Relaxed structures from a DFT study of these cases:
- HfCl4 adsorbed on a full inhibitor layer of butyltrihydroxysilane (bound by Si(nBu)(OH)3 + H* → SiC4H11O2* + H2O; 2.8 per nm²) on amorphous SiO2 with 4.1 OH per nm²
- the reaction [C4H10O2Si]H* + HfCl4 → [C4H10O2Si]HfCl3* + HCl at a full inhibitor layer of butyltrihydroxysilane (bound by Si(nBu)(OH)3 + H* → SiC4H11O2* + H2O; 2.8 per nm²) on amorphous SiO2 with 4.1 OH per nm²
- the reaction O-H* + HfCl4 → O-HfCl3* + HCl at a full inhibitor layer of butyltrihydroxysilane (bound by Si(nBu)(OH)3 + H* → SiC4H11O2* + H2O; 2.8 per nm²) on amorphous SiO2 with 4.1 OH per nm²
- HfCl4 adsorbed on a full inhibitor layer of butyltrihydroxysilane (bound by Si(nBu)(OH)3 + H* → SiC4H11O2* + H2O; 2.8 per nm²), less one molecule per cell, on amorphous SiO2 with 4.1 OH per nm²
- the reaction O-H* + HfCl4 → O-HfCl3* + HCl at a full inhibitor layer of butyltrihydroxysilane (bound by Si(nBu)(OH)3 + H* → SiC4H11O2* + H2O; 2.8 per nm²), less one molecule per cell, on amorphous SiO2 with 4.1 OH per nm²
- the reaction [C4H10O2Si]H* + HfCl4 → [C4H10O2Si]HfCl3* + HCl at a full inhibitor layer of butyltrihydroxysilane (bound by Si(nBu)(OH)3 + H* → SiC4H11O2* + H2O; 2.8 per nm²), less one molecule per cell, on amorphous SiO2 with 4.1 OH per nm²

They can include metastable forms and reference structures, such as a clean host or a free molecule. Learned potentials proposed many of the starting structures, and made any amorphous part.

A slab (C16Cl4H52HfO68Si33), relaxed in r2SCAN+rVV10 with the first 34 atoms held:
174
Lattice="12.0481 0 0 -0.1842 12.0409 0 0 0 30" pbc="T T F"
H 6.495 8.504 6
H 1.397 2.37 6.221
H 5.891 4.253 6.189
H 11.44 11.547 6.236
O 0.269 11.591 6.618
O 0.771 2.226 6.933
O 8.161 3.645 7.092
H 10.633 4.226 7.212
Si 6.606 3.958 7.436
Si 6.571 8.685 7.449
Si 0.771 0.764 7.654
O 7.192 10.182 7.744
H 2.94 4.14 7.884
Si 9.444 3.98 8.027
O 5.941 2.668 8.148
O 7.549 7.546 8.092
O 5.076 8.57 8.086
O 2.237 0.405 8.21
O 6.488 5.182 8.481
O 9.145 0.083 8.704
O 11.695 0.874 8.784
O 9.067 5.368 8.81
O 3.884 10.753 8.875
O 9.703 2.679 8.951
Si 7.654 6.183 8.968
Si 7.948 10.878 9.001
Si 3.326 0.06 9.346
Si 10.2 1.178 9.301
Si 4.285 9.267 9.312
O 8.806 9.659 9.647
O 2.968 8.441 9.835
O 6.863 11.426 10.101
O 5.329 9.28 10.562
O 2.308 11.819 10.685
Si 3.037 4.318 9.327
O 3.094 5.91 9.483
O 4.484 1.154 9.665
Si 5.377 2.506 9.683
O 4.384 3.728 9.996
O 1.788 3.668 10.126
O 7.265 6.483 10.508
Si 2.84 7.032 10.587
O 10.304 1.053 10.893
O 6.523 2.62 10.864
O 1.372 6.786 11.225
Si 9.188 9.454 11.21
O 10.691 9.943 11.429
O 11.701 3.253 11.466
Si 1.264 3.364 11.628
O 4.076 7.094 11.648
O 8.972 7.949 11.741
Si 7.107 11.462 11.725
O 9.059 3.142 11.843
Si 10.481 2.302 11.896
Si 4.931 8.451 11.943
O 7.965 0.835 12.048
Si 7.616 7.089 11.955
Si 1.937 0.36 12.072
Si 7.602 2.394 12.067
O 8.187 10.342 12.105
O 1.955 1.984 12.153
O 0.226 11.929 12.157
O 1.586 4.61 12.629
O 6.366 7.977 12.561
Si 11.516 10.598 12.643
Si 1.065 6.157 12.698
O 5.902 11.304 12.795
O 4 9.363 12.901
O 7.902 5.927 13.019
O 0.56 9.481 13.024
O 11.574 6.216 13.229
O 2.591 11.699 13.261
O 10.803 1.781 13.374
H 9.355 3.84 13.467
O 7.248 2.707 13.623
O 1.836 7.192 13.692
O 10.509 11.141 13.819
Si 3.275 10.386 13.944
O 9.469 4.27 14.329
Si 1.132 8.557 14.254
Si 10.482 0.616 14.451
Si 8.544 5.6 14.466
Si 5.889 11.306 14.456
O 4.872 5.44 14.608
H 6.092 7.88 14.648
O 8.931 0.832 14.826
Si 11.205 6.678 14.781
H 3.955 5.218 14.862
O 9.594 6.744 14.942
O 2.25 9.543 14.873
O 4.369 11.013 14.922
O 6.37 0.737 15.016
H 2.516 1.301 14.976
Si 7.599 1.769 14.955
O 11.808 8.174 15.029
O 6.785 10.142 15.099
H 9.624 10.091 15.277
O 1.849 1.864 15.381
O 7.372 5.405 15.544
O 6.065 7.611 15.584
O 11.469 0.742 15.691
H 2.126 3.77 15.665
H 10.146 3.719 15.848
O 2.331 4.719 15.752
O 11.922 5.692 15.83
Si 5.84 5.928 15.805
O 7.701 2.627 16.297
O 1.918 7.213 16.409
Si 0.799 1.196 16.476
Cl 9.458 9.683 16.499
Si 1.329 5.695 16.615
H 1.419 10.952 16.625
O 10.164 3.437 16.778
Hf 6.601 9.329 16.918
H 4.06 3.736 17.02
H 2.592 7.605 16.976
H 11.615 2.848 17.301
H 5.75 3.409 17.33
C 1.288 11.764 17.348
O 0.425 2.401 17.483
Si 8.733 3.085 17.508
C 5.212 5.51 17.482
C 4.903 4.012 17.658
H 4.303 6.098 17.656
Cl 4.365 9.054 17.674
H 2.288 11.969 17.746
H 8.095 5.232 17.839
Cl 6.766 11.348 18.094
H 11.365 11.258 18.104
H 5.917 5.836 18.248
H 0.724 9.203 18.225
H 9.184 0.84 18.349
O 8.118 4.377 18.279
Cl 7.75 7.78 18.326
C 1.102 5.321 18.406
H 10.989 5.301 18.364
C 0.348 11.302 18.473
H 1.233 4.252 18.589
H 3.115 2.112 18.707
H 4.775 1.514 18.796
C 9.099 1.833 18.804
H 11.661 6.863 18.773
C 11.785 5.785 18.938
H 1.905 5.832 18.954
C 0.72 9.937 19.041
C 4.577 3.655 19.104
H 10.108 2.078 19.165
C 4.068 2.226 19.232
H 0.533 0.006 19.276
H 1.745 9.974 19.427
H 3.823 4.35 19.491
H 7.111 1.605 19.642
H 5.475 3.8 19.714
H 10.792 9.387 19.747
C 8.13 1.803 19.99
C 11.809 9.49 20.136
H 3.909 1.944 20.274
H 9.423 5.395 20.362
C 11.587 5.475 20.417
H 8.101 2.793 20.458
H 8.401 11.821 20.547
H 11.725 4.398 20.57
H 0.052 8.528 20.562
H 10.068 6.975 20.798
C 10.214 5.899 20.921
C 8.511 0.759 21.033
H 0.327 5.966 21
H 11.778 10.218 20.95
H 9.512 0.989 21.417
H 6.52 0.42 21.81
H 10.086 5.664 21.979
C 7.512 0.693 22.179
H 7.425 1.66 22.679
H 7.62 11.995 22.927

A slab (C16Cl3H51HfO68Si33), relaxed in r2SCAN+rVV10 with the first 34 atoms held:
172
Lattice="12.0481 0 0 -0.1842 12.0409 0 0 0 30" pbc="T T F"
H 6.495 8.504 6
H 1.397 2.37 6.221
H 5.891 4.253 6.189
H 11.44 11.547 6.236
O 0.269 11.591 6.618
O 0.771 2.226 6.933
O 8.161 3.645 7.092
H 10.633 4.226 7.212
Si 6.606 3.958 7.436
Si 6.571 8.685 7.449
Si 0.771 0.764 7.654
O 7.192 10.182 7.744
H 2.94 4.14 7.884
Si 9.444 3.98 8.027
O 5.941 2.668 8.148
O 7.549 7.546 8.092
O 5.076 8.57 8.086
O 2.237 0.405 8.21
O 6.488 5.182 8.481
O 9.145 0.083 8.704
O 11.695 0.874 8.784
O 9.067 5.368 8.81
O 3.884 10.753 8.875
O 9.703 2.679 8.951
Si 7.654 6.183 8.968
Si 7.948 10.878 9.001
Si 3.326 0.06 9.346
Si 10.2 1.178 9.301
Si 4.285 9.267 9.312
O 8.806 9.659 9.647
O 2.968 8.441 9.835
O 6.863 11.426 10.101
O 5.329 9.28 10.562
O 2.308 11.819 10.685
Si 3.028 4.312 9.33
O 3.073 5.905 9.482
O 4.483 1.155 9.665
Si 5.376 2.509 9.681
O 4.382 3.731 9.994
O 1.787 3.653 10.139
O 7.262 6.491 10.505
Si 2.835 7.03 10.586
O 10.304 1.05 10.895
O 6.527 2.626 10.854
O 1.373 6.79 11.238
Si 9.201 9.463 11.209
O 10.704 9.957 11.414
O 11.711 3.227 11.504
Si 1.274 3.351 11.647
O 4.083 7.082 11.636
O 8.98 7.955 11.732
Si 7.112 11.461 11.72
Si 10.479 2.284 11.922
O 9.063 3.138 11.853
Si 7.624 7.099 11.947
Si 4.931 8.441 11.934
Si 1.961 0.351 12.088
O 7.953 0.838 12.052
Si 7.6 2.399 12.061
O 8.191 10.344 12.099
O 1.981 1.977 12.174
O 0.252 11.922 12.189
O 1.592 4.609 12.636
O 6.366 7.976 12.561
Si 1.068 6.156 12.71
Si 11.506 10.601 12.656
O 5.899 11.288 12.783
O 3.992 9.343 12.891
O 7.911 5.934 13.004
O 0.541 9.471 13.039
O 11.578 6.218 13.244
O 2.639 11.693 13.274
O 10.771 1.759 13.403
H 9.318 3.846 13.501
O 7.224 2.717 13.61
O 1.837 7.19 13.706
O 10.483 11.135 13.798
Si 3.289 10.358 13.952
Si 1.122 8.554 14.262
O 9.415 4.279 14.364
Si 5.909 11.305 14.436
Si 10.432 0.572 14.464
Si 8.526 5.636 14.467
O 4.821 5.311 14.643
H 6.011 7.854 14.572
O 8.88 0.828 14.83
Si 11.206 6.677 14.797
Si 7.562 1.778 14.942
H 3.903 5.101 14.902
O 9.595 6.759 14.942
O 2.25 9.533 14.879
O 4.417 10.913 14.948
O 6.323 0.75 14.987
H 2.421 1.248 14.987
O 11.826 8.16 15.075
O 6.843 10.168 15.094
O 1.78 1.805 15.439
O 7.322 5.522 15.526
O 5.823 7.64 15.505
O 11.4 0.69 15.723
H 2.062 3.675 15.7
H 10.147 3.687 15.847
O 2.283 4.621 15.786
O 11.901 5.663 15.836
Si 5.76 5.948 15.787
O 7.646 2.65 16.28
O 1.963 7.115 16.431
Si 0.725 1.117 16.519
Si 1.302 5.629 16.634
H 1.453 10.897 16.652
O 10.145 3.36 16.762
Hf 6.39 9.357 16.836
H 4.063 3.811 17.087
H 2.53 7.535 17.087
H 11.572 2.769 17.354
H 5.747 3.476 17.416
C 1.221 11.681 17.38
Si 8.69 3.106 17.481
C 5.216 5.586 17.507
O 0.364 2.299 17.558
H 8.042 5.253 17.63
C 4.903 4.095 17.726
H 4.318 6.178 17.708
Cl 8.116 8.074 17.751
Cl 4.282 8.957 17.865
H 2.174 11.936 17.856
H 11.303 10.968 17.964
Cl 6.698 11.358 18.017
O 8.125 4.466 18.176
H 5.96 5.928 18.233
H 10.924 5.268 18.345
H 0.801 9.072 18.291
H 9.097 0.898 18.421
C 1.036 5.257 18.422
C 0.236 11.137 18.426
H 1.15 4.186 18.604
C 8.979 1.903 18.838
H 3.053 2.263 18.785
H 11.611 6.817 18.777
H 4.694 1.62 18.894
C 11.718 5.736 18.935
H 1.837 5.754 18.986
C 0.703 9.838 19.071
C 4.557 3.77 19.174
H 0.079 11.893 19.203
H 9.962 2.163 19.257
C 4.005 2.357 19.316
H 6.941 1.691 19.541
H 3.819 4.49 19.545
H 1.706 9.982 19.487
H 5.452 3.898 19.793
H 10.795 9.194 19.752
C 7.932 1.905 19.955
C 11.797 9.359 20.157
H 9.328 5.386 20.314
H 3.832 2.093 20.361
H 7.868 2.908 20.39
C 11.491 5.418 20.408
H 11.606 4.337 20.554
H 0.085 8.424 20.608
H 8.158 11.942 20.605
H 10 6.945 20.783
C 10.119 5.865 20.894
H 0.231 5.889 21.008
H 11.712 10.101 20.954
C 8.238 0.895 21.053
H 9.211 1.136 21.498
H 6.198 0.581 21.702
H 9.966 5.62 21.947
C 7.162 0.866 22.129
H 7.042 1.849 22.59
H 7.401 0.153 22.92

A slab (C16H52O68Si33), relaxed in r2SCAN+rVV10 with the first 34 atoms held:
169
Lattice="12.0481 0 0 -0.1842 12.0409 0 0 0 30" pbc="T T F"
H 6.495 8.504 6
H 1.397 2.37 6.221
H 5.891 4.253 6.189
H 11.44 11.547 6.235
O 0.269 11.591 6.618
O 0.771 2.226 6.933
O 8.161 3.645 7.092
H 10.633 4.226 7.212
Si 6.606 3.958 7.436
Si 6.571 8.685 7.449
Si 0.771 0.764 7.654
O 7.192 10.182 7.744
H 2.94 4.14 7.884
Si 9.444 3.98 8.027
O 5.941 2.668 8.148
O 7.549 7.546 8.092
O 5.076 8.57 8.086
O 2.237 0.405 8.21
O 6.488 5.182 8.481
O 9.145 0.083 8.704
O 11.695 0.874 8.784
O 9.067 5.368 8.81
O 3.884 10.753 8.875
O 9.703 2.679 8.951
Si 7.654 6.183 8.968
Si 7.948 10.878 9.001
Si 3.326 0.06 9.346
Si 10.2 1.178 9.301
Si 4.285 9.267 9.312
O 8.806 9.659 9.647
O 2.968 8.441 9.835
O 6.863 11.426 10.101
O 5.329 9.28 10.562
O 2.308 11.819 10.685
Si 3.015 4.309 9.336
O 3.009 5.902 9.499
O 4.472 1.166 9.664
Si 5.367 2.519 9.672
O 4.385 3.751 9.985
O 1.804 3.617 10.163
O 7.318 6.463 10.52
Si 2.829 7.037 10.604
O 6.535 2.639 10.814
O 10.324 1.076 10.899
Si 9.197 9.485 11.212
O 1.388 6.816 11.316
O 10.685 10.024 11.432
O 11.732 3.251 11.532
O 4.107 7.054 11.628
Si 1.297 3.335 11.678
O 9.013 7.98 11.738
Si 7.098 11.491 11.704
O 9.057 3.168 11.834
Si 10.47 2.328 11.912
Si 4.976 8.417 11.929
O 7.946 0.865 12.041
Si 7.597 2.435 12.027
Si 7.681 7.076 11.966
Si 1.998 0.323 12.119
O 8.177 10.368 12.106
O 1.992 1.955 12.216
O 0.29 11.9 12.286
O 6.412 7.955 12.519
O 1.64 4.601 12.66
Si 11.461 10.622 12.712
O 5.844 11.318 12.706
Si 1.101 6.141 12.777
O 3.981 9.285 12.864
O 8.063 5.943 13.027
O 0.408 9.428 13.145
O 2.702 11.65 13.278
O 10.743 1.807 13.402
O 11.628 6.175 13.358
O 7.147 2.769 13.546
H 4.471 5.912 13.541
H 9.355 3.797 13.802
O 1.873 7.179 13.782
O 10.4 11.194 13.816
O 5.115 5.388 14.023
Si 3.343 10.305 13.954
Si 1.116 8.54 14.31
H 7.928 10.265 14.4
Si 5.931 11.296 14.363
Si 10.332 0.648 14.456
O 9.32 4.269 14.641
Si 8.512 5.691 14.567
O 8.779 0.929 14.781
O 6.218 0.758 14.904
Si 7.419 1.831 14.878
Si 11.252 6.607 14.921
O 2.258 9.528 14.883
O 7.09 10.297 14.873
O 4.522 10.767 14.931
O 9.649 6.763 15.039
H 2.238 1.583 15.165
O -0.124 8.073 15.236
H 5.721 8.29 15.4
O 7.25 5.744 15.54
Si 5.604 5.861 15.511
O 1.535 2.057 15.618
H 4.065 7.741 15.67
O 11.241 0.763 15.758
O 11.922 5.559 15.944
C 5.108 7.579 15.963
O 7.367 2.684 16.212
H 1.983 3.675 16.266
H 9.777 3.764 16.47
H 1.104 10.984 16.529
Si 0.508 1.223 16.617
O 2.257 4.546 16.611
O 5.122 4.787 16.65
H 4.157 4.675 16.735
O 1.923 7.033 16.953
Si 1.104 5.612 17.06
H 8.089 9.547 17.224
H 7.631 12.003 17.172
O 9.649 3.357 17.342
C 1.125 11.752 17.311
H 3.928 9.536 17.45
H 5.625 9.958 17.433
H 9.496 0.338 17.465
H 1.637 7.752 17.524
C 5.246 7.839 17.47
H 9.798 9.889 17.469
H 2.186 11.928 17.521
H 11.173 2.636 17.684
Si 8.075 2.956 17.669
O 0.031 2.263 17.751
H 6.267 7.609 17.802
H 6.459 4.447 17.901
C 4.901 9.266 17.879
C 8.539 0.168 17.969
H 4.59 7.148 18.009
C 8.846 9.736 17.99
H 0.383 9.148 18.076
H 10.349 5.776 18.151
O 7.268 4.17 18.368
H 11.382 11.29 18.46
H 8.941 8.833 18.595
C 0.422 11.222 18.569
C 8.122 1.435 18.725
C 0.35 5.385 18.732
H 11.168 7.184 18.799
C 8.475 10.955 18.828
H 0.225 4.313 18.909
C 11.053 6.099 18.925
H 1.879 9.669 18.867
C 0.787 9.775 18.885
H 7.136 1.297 19.183
H 7.526 10.778 19.345
C 4.875 9.438 19.391
H 0.676 11.862 19.419
H 1.072 5.727 19.485
H 8.813 1.622 19.557
H 9.223 11.122 19.612
H 8.396 6.271 19.718
H 4.671 10.471 19.682
H 4.106 8.805 19.843
H 5.831 9.148 19.834
C 0.239 9.304 20.225
H 11.197 9.379 20.248
C 10.433 5.814 20.289
H 10.286 4.731 20.377
H 0.504 8.265 20.431
C 9.108 6.532 20.504
H 9.246 7.616 20.498
H 0.634 9.917 21.038
H 11.144 6.09 21.076
H 8.659 6.262 21.461

A slab (C16Cl4H52HfO68Si33), relaxed in r2SCAN+rVV10 with the first 34 atoms held:
174
Lattice="12.0481 0 0 -0.1842 12.0409 0 0 0 30" pbc="T T F"
H 6.495 8.504 6
H 1.397 2.37 6.221
H 5.891 4.253 6.189
H 11.44 11.547 6.236
O 0.269 11.591 6.618
O 0.771 2.226 6.933
O 8.161 3.645 7.092
H 10.633 4.226 7.212
Si 6.606 3.958 7.436
Si 6.571 8.685 7.449
Si 0.771 0.764 7.654
O 7.192 10.182 7.744
H 2.94 4.14 7.884
Si 9.444 3.98 8.027
O 5.941 2.668 8.148
O 7.549 7.546 8.092
O 5.076 8.57 8.086
O 2.237 0.405 8.21
O 6.488 5.182 8.481
O 9.145 0.083 8.704
O 11.695 0.874 8.784
O 9.067 5.368 8.81
O 3.884 10.753 8.875
O 9.703 2.679 8.951
Si 7.654 6.183 8.968
Si 7.948 10.878 9.001
Si 3.326 0.06 9.346
Si 10.2 1.178 9.301
Si 4.285 9.267 9.312
O 8.806 9.659 9.647
O 2.968 8.441 9.835
O 6.863 11.426 10.101
O 5.329 9.28 10.562
O 2.308 11.819 10.685
Si 3.012 4.315 9.335
O 3.009 5.908 9.504
O 4.472 1.166 9.661
Si 5.363 2.52 9.671
O 4.381 3.753 9.983
O 1.797 3.634 10.16
O 7.319 6.462 10.523
Si 2.822 7.041 10.612
O 6.527 2.64 10.817
O 10.32 1.077 10.897
Si 9.197 9.484 11.214
O 1.383 6.823 11.329
O 10.685 10.02 11.438
O 11.726 3.261 11.516
O 4.101 7.057 11.638
Si 1.292 3.345 11.674
O 9.006 7.98 11.747
Si 7.099 11.495 11.703
O 9.051 3.18 11.81
Si 10.464 2.341 11.896
Si 4.967 8.426 11.93
O 7.948 0.869 12.041
Si 7.598 2.439 12.021
Si 7.672 7.079 11.969
Si 1.997 0.334 12.116
O 8.177 10.371 12.106
O 1.993 1.966 12.195
O 0.286 11.914 12.273
O 6.401 7.956 12.521
O 1.624 4.608 12.664
Si 11.472 10.63 12.708
O 5.842 11.323 12.699
Si 1.086 6.148 12.791
O 3.974 9.292 12.863
O 8.019 5.944 13.044
O 0.429 9.444 13.137
O 2.699 11.657 13.272
O 10.725 1.83 13.388
O 11.61 6.182 13.368
O 7.164 2.771 13.548
H 4.485 5.943 13.53
H 9.389 3.796 13.815
O 1.857 7.184 13.798
O 10.416 11.205 13.817
Si 3.334 10.315 13.954
O 5.025 5.38 14.093
Si 1.109 8.555 14.321
Si 10.354 0.663 14.447
H 7.93 10.273 14.354
Si 5.934 11.297 14.357
Si 8.493 5.68 14.574
O 9.316 4.27 14.65
O 8.799 0.92 14.794
O 7.105 10.303 14.849
O 6.232 0.759 14.897
Si 7.44 1.819 14.868
Si 11.223 6.635 14.925
O 2.259 9.535 14.89
O 4.523 10.775 14.921
O 9.613 6.771 15.032
O 11.886 8.106 15.215
H 5.724 8.311 15.181
H 2.431 1.671 15.276
O 1.572 2.067 15.452
Si 5.601 5.923 15.516
O 7.223 5.673 15.56
O 11.283 0.827 15.725
H 4.146 7.836 15.823
C 5.226 7.674 15.919
O 11.885 5.603 15.97
H 1.994 3.719 16.059
O 7.399 2.676 16.206
O 2.273 4.607 16.365
Si 0.593 1.266 16.529
H 9.779 3.872 16.501
H 3.933 4.803 16.49
O 4.918 4.903 16.673
H 0.731 10.928 16.737
O 1.913 7.058 16.906
H 2.274 11.737 16.86
Si 1.135 5.615 17.008
H 6.062 10.171 17.187
C 1.232 11.789 17.199
C 5.685 8.055 17.335
O 9.63 3.489 17.38
H 6.759 7.867 17.444
H 4.377 9.763 17.418
H 8.019 11.836 17.362
H 9.77 0.554 17.517
Cl 4.177 2.05 17.65
O 0.153 2.343 17.653
H 11.288 2.679 17.658
Si 8.107 2.94 17.658
H 1.829 7.653 17.657
C 5.393 9.499 17.732
H 9.029 9.515 17.735
H 10.602 10.314 17.747
C 8.892 0.242 18.089
H 5.186 7.401 18.055
O 7.129 4.075 18.337
C 9.761 10.012 18.379
H 11.604 4.746 18.609
C 8.23 1.458 18.744
Hf 5.21 3.907 18.683
C 0.522 5.249 18.71
H 8.131 5.575 18.668
H 2.677 10.08 18.709
C 1.197 11.634 18.725
H 1.014 9.5 18.793
Cl 8.856 6.639 18.874
H 7.243 1.194 19.138
H 11.716 7.205 19.111
H 10.131 9.272 19.092
C 9.146 11.214 19.082
H 0.179 11.785 19.099
H 1.991 0.379 19.183
H 1.19 4.533 19.195
C 5.551 9.711 19.232
C 1.703 10.268 19.174
H 5.419 10.76 19.51
H 8.812 1.777 19.621
Cl 3.94 5.686 19.566
C 0.335 6.484 19.602
H 6.541 9.392 19.566
H 8.291 10.902 19.688
H 1.294 6.994 19.756
H 4.818 9.122 19.789
H 9.87 11.654 19.778
C 1.826 10.151 20.686
Cl 5.452 2.83 20.758
H 10.883 5.534 20.798
C 11.796 6.114 20.961
H 2.196 9.168 20.985
H 2.52 10.9 21.074
H 0.86 10.305 21.172
H 10.761 7.98 21.334
H 0.451 5.451 21.476
C 11.486 7.325 21.827
H 0.337 7.912 22.026
H 11.062 7.029 22.788

A slab (C16Cl3H51HfO68Si33), relaxed in r2SCAN+rVV10 with the first 34 atoms held:
172
Lattice="12.0481 0 0 -0.1842 12.0409 0 0 0 30" pbc="T T F"
H 6.495 8.504 6
H 1.397 2.37 6.221
H 5.891 4.253 6.189
H 11.44 11.547 6.236
O 0.269 11.591 6.618
O 0.771 2.226 6.933
O 8.161 3.645 7.092
H 10.633 4.226 7.212
Si 6.606 3.958 7.436
Si 6.571 8.685 7.449
Si 0.771 0.764 7.654
O 7.192 10.182 7.744
H 2.94 4.14 7.884
Si 9.444 3.98 8.027
O 5.941 2.668 8.148
O 7.549 7.546 8.092
O 5.076 8.57 8.086
O 2.237 0.405 8.21
O 6.488 5.182 8.481
O 9.145 0.083 8.704
O 11.695 0.874 8.784
O 9.067 5.368 8.81
O 3.884 10.753 8.875
O 9.703 2.679 8.951
Si 7.654 6.183 8.968
Si 7.948 10.878 9.001
Si 3.326 0.06 9.346
Si 10.2 1.178 9.301
Si 4.285 9.267 9.312
O 8.806 9.659 9.647
O 2.968 8.441 9.835
O 6.863 11.426 10.101
O 5.329 9.28 10.562
O 2.308 11.819 10.685
Si 3.014 4.314 9.336
O 3.012 5.906 9.504
O 4.472 1.166 9.662
Si 5.364 2.52 9.672
O 4.382 3.752 9.984
O 1.798 3.632 10.161
O 7.316 6.464 10.521
Si 2.824 7.04 10.61
O 6.527 2.641 10.82
O 10.319 1.075 10.897
Si 9.198 9.484 11.214
O 1.385 6.823 11.325
O 10.688 10.016 11.436
O 11.726 3.257 11.516
O 4.102 7.057 11.637
Si 1.291 3.342 11.674
O 9.005 7.98 11.746
Si 7.099 11.493 11.704
O 9.051 3.176 11.818
Si 10.465 2.337 11.898
Si 4.968 8.426 11.931
O 7.948 0.867 12.037
Si 7.597 2.436 12.026
Si 7.672 7.08 11.967
Si 1.998 0.332 12.117
O 8.18 10.371 12.107
O 1.993 1.964 12.199
O 0.287 11.911 12.271
O 6.402 7.957 12.521
O 1.62 4.606 12.664
Si 11.477 10.625 12.706
O 5.847 11.321 12.707
Si 1.083 6.147 12.785
O 3.977 9.29 12.868
O 8.018 5.94 13.037
O 0.438 9.441 13.131
O 2.699 11.654 13.275
O 10.732 1.82 13.387
O 11.603 6.186 13.351
H 4.485 5.961 13.523
O 7.165 2.766 13.553
H 9.371 3.783 13.8
O 1.853 7.177 13.799
O 10.424 11.195 13.819
Si 3.335 10.313 13.958
O 5.024 5.394 14.082
Si 1.11 8.55 14.319
Si 10.351 0.653 14.442
H 7.933 10.279 14.377
Si 5.935 11.298 14.366
O 9.333 4.269 14.631
Si 8.493 5.669 14.565
O 8.794 0.903 14.776
O 6.231 0.759 14.908
Si 7.445 1.815 14.876
Si 11.218 6.634 14.909
O 2.261 9.527 14.892
O 7.103 10.301 14.865
O 4.523 10.773 14.927
O 9.608 6.765 15.034
O 11.881 8.104 15.207
H 5.752 8.306 15.206
H 2.425 1.649 15.329
O 1.561 2.046 15.479
O 7.224 5.651 15.549
Si 5.604 5.911 15.512
O 11.266 0.819 15.731
O 11.883 5.6 15.948
C 5.256 7.662 15.939
H 4.177 7.835 15.852
H 1.973 3.687 16.066
O 7.431 2.672 16.209
O 2.256 4.577 16.366
Si 0.567 1.254 16.55
H 9.761 3.895 16.496
H 3.924 4.786 16.464
O 4.905 4.891 16.655
H 0.692 10.915 16.762
O 1.916 7.044 16.878
H 2.237 11.717 16.89
Si 1.13 5.605 16.988
H 6.081 10.148 17.248
C 1.195 11.773 17.227
H 7.914 11.919 17.325
O 9.615 3.56 17.395
C 5.721 8.024 17.358
H 4.398 9.716 17.436
H 9.719 0.514 17.48
H 6.798 7.843 17.458
Cl 4.188 2.026 17.629
H 1.88 7.624 17.644
H 8.722 9.556 17.564
O 0.116 2.327 17.673
H 11.259 2.686 17.657
Si 8.101 2.978 17.677
H 10.379 10.15 17.656
C 5.409 9.46 17.77
C 8.828 0.249 18.055
H 5.231 7.355 18.07
O 7.076 4.06 18.341
C 9.49 9.922 18.252
H 11.602 4.7 18.563
Hf 5.184 3.905 18.677
C 0.48 5.267 18.682
H 2.646 10.072 18.728
C 8.264 1.489 18.756
H 0.989 9.48 18.81
C 1.157 11.615 18.751
H 11.612 7.228 18.924
H 9.746 9.106 18.931
C 9.004 11.154 19.005
H 0.135 11.756 19.122
H 1.942 0.363 19.213
H 7.297 1.258 19.214
H 1.168 4.618 19.229
C 1.671 10.251 19.195
C 5.522 9.655 19.276
Cl 3.897 5.706 19.533
C 0.182 6.529 19.504
H 8.916 1.778 19.591
H 6.504 9.339 19.638
H 5.377 10.699 19.562
H 8.134 10.904 19.618
H 1.116 7.057 19.735
H 9.778 11.501 19.7
H 4.776 9.054 19.804
H 10.576 5.686 20.574
C 1.798 10.126 20.706
Cl 5.373 2.835 20.767
C 11.512 6.205 20.809
H 2.16 9.139 21
H 10.619 8.16 21.108
H 2.5 10.866 21.095
H 0.835 10.288 21.196
H 0.073 5.494 21.377
C 11.228 7.436 21.656
H 0.106 7.936 21.943
H 10.692 7.178 22.569
